Relaxed surfaces of V7W2Mo2 (C2/m)

Miller indices refer to the conventional cell with roughly a = 12.7 Å, b = 4.3 Å, c = 6.7 Å, beta = 120.2°. A slab's termination, or an adsorbate's site, needn't be the most stable one. Unless it was free, the lattice is the bulk crystal's, which may come from another functional.

A (132) slab (18 Mo, 63 V and 18 W atoms, net moment 27.2 μB), relaxed in r2SCAN:
99
Lattice="11.5055 0 0 -4.244 10.9425 0 0 0 24.663" pbc="T T F"
V 4.056 5.315 7.438
Mo 4.957 0.285 7.534
V 0.145 2.23 7.509
V 9.078 3.24 7.464
V 6.599 4.299 7.49
V 1.552 6.332 7.499
W -0.86 7.342 7.55
Mo 8.256 8.264 7.515
V 5.773 9.213 7.523
V 3.18 10.208 7.483
W 2.599 1.285 7.576
W 9.868 0.669 8.617
Mo 7.371 1.676 8.568
V 4.897 2.64 8.639
Mo -0.077 4.62 8.586
W 8.943 5.603 8.628
V 6.521 6.649 8.643
V 3.963 7.623 8.633
V 1.461 8.651 8.609
V 2.407 3.632 8.662
V -0.923 9.642 8.657
V -3.38 10.593 8.665
V 5.743 0.015 9.824
V 0.832 1.981 9.835
V 9.884 2.958 9.799
V 7.37 3.943 9.822
W 4.894 4.99 9.816
Mo 2.377 5.999 9.824
V -0.114 6.975 9.838
V -2.566 7.952 9.849
V 3.267 1.003 9.872
Mo 6.476 8.906 9.874
W 3.968 9.909 9.853
V 10.699 0.318 11.095
V 8.206 1.307 11.079
Mo 5.738 2.299 11.099
W 3.241 3.313 11.123
V 0.76 4.331 11.079
V -1.736 5.285 11.092
V 7.324 6.263 11.101
V 4.858 7.274 11.093
V 2.344 8.276 11.115
W -0.103 9.304 11.116
Mo -2.577 10.292 11.113
V 4.146 0.674 12.337
V 1.623 1.66 12.336
W -0.834 2.675 12.303
Mo 8.196 3.651 12.309
V 5.714 4.623 12.33
V 3.198 5.639 12.333
V 7.288 8.602 12.327
V 4.765 9.588 12.325
V 2.334 10.602 12.331
Mo 0.715 6.611 12.354
W -1.761 7.587 12.36
W 9.014 0.958 13.547
V 6.568 1.986 13.548
W 5.67 6.949 13.54
Mo 7.245 10.913 13.55
V 4.053 2.988 13.57
V 1.587 3.999 13.562
V -0.858 4.976 13.571
V 8.151 5.93 13.584
Mo 3.173 7.963 13.564
V 0.705 8.955 13.584
V -1.787 9.944 13.568
W 4.943 0.353 14.81
Mo 2.436 1.356 14.789
V -0.029 2.31 14.814
V 9.026 3.287 14.825
Mo 6.534 4.263 14.839
W 4.017 5.272 14.847
V 1.541 6.319 14.841
V 8.08 8.281 14.828
V 5.644 9.259 14.791
V 3.168 10.247 14.839
V -0.973 7.304 14.864
V 9.834 0.62 16.006
V 4.948 2.638 16.03
V 2.391 3.613 16.02
W -0.031 4.659 16.035
V 6.504 6.63 16.001
V 4.014 7.622 16.024
W -0.957 9.593 16.046
V -3.458 10.611 15.998
V 7.45 1.611 16.054
Mo 8.989 5.642 16.077
Mo 1.54 8.586 16.095
V 3.139 1.049 17.14
Mo 0.655 1.998 17.148
W 9.771 2.92 17.113
W 6.312 8.977 17.087
Mo 3.954 9.977 17.129
V 5.731 0.054 17.18
V 7.359 3.93 17.164
V 4.855 4.946 17.225
V 2.312 5.963 17.173
V -0.167 7.022 17.199
V -2.739 8.032 17.154
